Relaxed structures: In0.9375Al0.0625As0.875Sb0.125/In0.25Al0.5Ga0.25As0.4375Sb0.5625 on GaSb(001)

Each layer is strained to the substrate's lattice, and an alloy is one quasirandom cell.

Bulk In0.25Al0.5Ga0.25As0.4375Sb0.5625, strained in its (001) plane (8 Al, 7 As, 4 Ga, 4 In and 9 Sb atoms), relaxed in r2SCAN+rVV10:
32
Lattice="8.6394 0 0 0 8.6394 0 0 0 11.8966" pbc="T T T"
Al 0.14 4.45 0.709
Al 4.18 4.458 0.725
In 0.02 8.532 0.792
Al 4.291 8.495 0.831
Sb 6.493 4.442 2.081
As 2.147 4.382 2.167
As 6.398 8.475 2.189
As 2.232 8.594 2.269
Ga 2.169 2.195 3.499
In 6.465 2.075 3.573
Ga 2.096 6.455 3.621
Al 6.578 6.539 3.703
Sb 0.113 2.212 5.142
As 0.042 6.43 5.066
Sb 4.299 6.426 5.09
Sb 4.201 2.207 5.165
Ga 0.039 4.444 6.588
Al 4.302 4.351 6.683
In 0.121 8.518 6.709
In 4.192 8.598 6.806
Sb 2.15 4.37 8.212
Sb 6.504 4.383 8.166
As 2.13 8.582 8.407
Sb 6.5 8.596 8.361
Ga 2.153 2.092 9.635
Al 6.472 2.216 9.715
Al 2.165 6.548 9.804
Al 6.465 6.439 9.898
As 0.041 6.406 11.121
Sb 4.274 2.143 11.242
Sb 0.033 2.235 11.169
As 4.267 6.499 11.206

A superlattice of the two layers (13 Al, 33 As, 6 Ga, 29 In and 15 Sb atoms), relaxed in r2SCAN:
96
Lattice="8.6394 0 0 0 8.6394 0 0 0 36.2018" pbc="T T T"
In 0.014 4.43 0.73
In 0.054 8.55 0.702
In 4.251 8.627 0.816
In 4.299 4.352 0.859
As 6.501 8.63 2.196
As 6.501 4.347 2.31
As 2.119 8.605 2.343
As 2.132 4.36 2.355
In 6.496 2.115 3.759
In 2.139 2.152 3.827
In 6.458 6.542 3.806
In 2.172 6.493 3.913
As 4.343 2.036 5.317
As 8.611 2.144 5.329
As 8.599 6.505 5.345
As 4.35 6.598 5.418
In 4.399 4.28 6.745
Al 4.33 0.035 6.822
In 8.534 4.322 6.807
In 8.632 0.006 6.885
As 2.286 0.037 8.27
As 6.355 0.027 8.277
Sb 2.171 4.304 8.389
As 6.443 4.292 8.383
In 6.375 6.508 9.814
In 6.455 2.126 9.908
In 2.282 6.616 9.913
In 2.178 2.042 10.002
As 4.347 2.121 11.497
As 8.608 2.107 11.471
As 4.359 6.505 11.505
Sb 8.618 6.513 11.471
In 4.325 4.304 12.982
In 4.37 0.001 13.061
In 8.589 0.084 13.149
In 8.638 4.217 13.065
As 2.197 4.274 14.541
As 2.186 0.023 14.552
As 6.445 4.285 14.568
As 6.452 0.014 14.686
In 2.181 6.473 16.015
In 2.223 2.141 16.113
In 6.453 6.43 16.126
In 6.419 2.19 16.184
As 0.046 6.379 17.547
As 0.03 2.233 17.586
As 4.266 6.48 17.656
As 4.29 2.13 17.781
Al 0.124 4.317 18.91
Al 4.203 4.349 18.978
In 0.035 8.614 18.995
Al 4.291 8.576 19.068
Sb 6.508 4.405 20.322
As 2.139 4.331 20.377
As 6.412 8.504 20.401
As 2.232 8.618 20.496
In 6.469 2.064 21.842
Ga 2.17 2.19 21.756
Ga 2.093 6.442 21.815
Al 6.59 6.542 21.895
As 0.044 6.431 23.283
Sb 4.305 6.425 23.291
Sb 0.118 2.209 23.402
Sb 4.201 2.203 23.423
Ga 0.042 4.452 24.825
Al 4.307 4.365 24.913
In 0.121 8.509 24.953
In 4.195 8.58 25.045
Sb 2.156 4.38 26.45
Sb 6.505 4.392 26.407
Sb 6.5 8.593 26.612
As 2.134 8.576 26.652
Ga 2.158 2.095 27.875
Al 6.473 2.224 27.959
Al 2.166 6.547 28.055
Al 6.469 6.437 28.151
Sb 0.037 2.249 29.416
As 0.044 6.407 29.378
Sb 4.276 2.155 29.492
As 4.268 6.5 29.458
Al 0.147 4.458 30.874
Al 4.176 4.468 30.886
In 0.017 8.542 30.939
Al 4.293 8.5 30.972
Sb 6.492 4.458 32.238
As 2.151 4.396 32.348
As 6.391 8.482 32.336
As 2.238 8.6 32.413
In 6.452 2.086 33.72
Ga 2.179 2.188 33.663
Ga 2.1 6.487 33.809
Al 6.573 6.554 33.867
As 0.026 6.494 35.233
Sb 0.106 2.169 35.276
Sb 4.205 2.184 35.33
Sb 4.31 6.476 35.284
